Relaxed structures: Fm-3m Na2Se(110) on Pm-3m Ca3SnO(110)

1 cell of Na2Se(110) on 1 of Ca3SnO(110), with [1-10] along [001]; the film is strained by +1.0% and +1.0% in the plane and −0.5% along its normal. The learned potential PET-MAD placed the film on the substrate, for up to three pairs of terminations. DFT then relaxed up to 6 Å on each side of the interface, with the rest of the substrate held and the rest of the film rigid, and the same atoms of each slab alone.

The interface (21 Ca, 16 Na, 7 O, 8 Se and 7 Sn atoms), relaxed in r2SCAN+rVV10:
59
Lattice="4.8088 0 0 0 6.8006 0 0 0 56" pbc="T T F"
Ca 2.397 5.445 7.157
Ca 4.806 3.309 8.466
O 2.398 3.603 8.51
Sn 4.805 6.731 8.562
Ca 2.404 1.62 9.998
Ca 2.404 5.021 10.341
Ca 4.808 0.031 11.903
Sn 4.806 3.364 11.921
O 2.401 6.799 11.934
Ca 2.404 1.7 13.592
Ca 2.404 5.101 13.592
Sn 0 0 15.292
Ca 0 3.4 15.292
O 2.404 3.4 15.292
Ca 2.404 1.7 16.992
Ca 2.404 5.101 16.992
Ca 0 0 18.693
O 2.404 0 18.693
Sn 0 3.4 18.693
Ca 2.404 1.7 20.393
Ca 2.404 5.101 20.393
Sn 0 0 22.093
Ca 0 3.4 22.093
O 2.404 3.4 22.093
Ca 2.404 1.7 23.793
Ca 2.404 5.101 23.793
Ca 0.002 0.026 25.492
Sn 0.002 3.358 25.468
O 2.406 6.793 25.471
Ca 2.407 5.005 27.03
Ca 2.408 1.59 27.39
O 2.409 3.515 28.703
Ca 0.004 3.29 28.805
Sn 0.007 6.708 28.936
Ca 2.413 5.199 30.229
Na 0.025 1.46 31.987
Se 2.429 3.413 32.479
Na 0.023 4.846 32.772
Se 0.03 0.049 34.772
Na 2.434 1.73 34.758
Na 2.433 5.18 34.868
Na 0.031 1.73 37.176
Se 2.436 3.428 37.176
Na 0.031 5.126 37.176
Se 0.031 0.028 39.545
Na 2.436 1.726 39.545
Na 2.436 5.131 39.545
Na 0.031 1.73 41.915
Se 2.436 3.428 41.914
Na 0.031 5.126 41.914
Se 0.031 0.028 44.284
Na 2.436 1.726 44.284
Na 2.436 5.131 44.284
Na 0.032 1.729 46.633
Na 0.032 5.128 46.631
Se 2.435 3.429 46.718
Se 0.037 0.028 48.937
Na 2.441 1.562 48.938
Na 2.44 5.293 48.941

The strained slab of Fm-3m Na2Se(110) alone (16 Na and 8 Se atoms), relaxed in r2SCAN+rVV10:
24
Lattice="4.8088 0 0 0 6.8006 0 0 0 30.24" pbc="T T F"
Na 0.055 1.873 6.908
Se 2.459 3.409 6.917
Na 0.054 4.942 6.918
Se 0.049 0.012 9.136
Na 2.456 1.709 9.221
Na 2.454 5.114 9.217
Na 0.049 1.714 11.567
Se 2.453 3.411 11.567
Na 0.049 5.109 11.567
Se 0.049 0.011 13.937
Na 2.453 1.709 13.937
Na 2.453 5.114 13.937
Na 0.049 1.714 16.306
Se 2.453 3.411 16.306
Na 0.049 5.109 16.306
Se 0.049 0.011 18.675
Na 2.453 1.709 18.675
Na 2.453 5.114 18.675
Na 0.05 1.712 21.025
Na 0.049 5.111 21.023
Se 2.453 3.412 21.109
Se 0.055 0.011 23.328
Na 2.458 1.545 23.329
Na 2.458 5.277 23.333
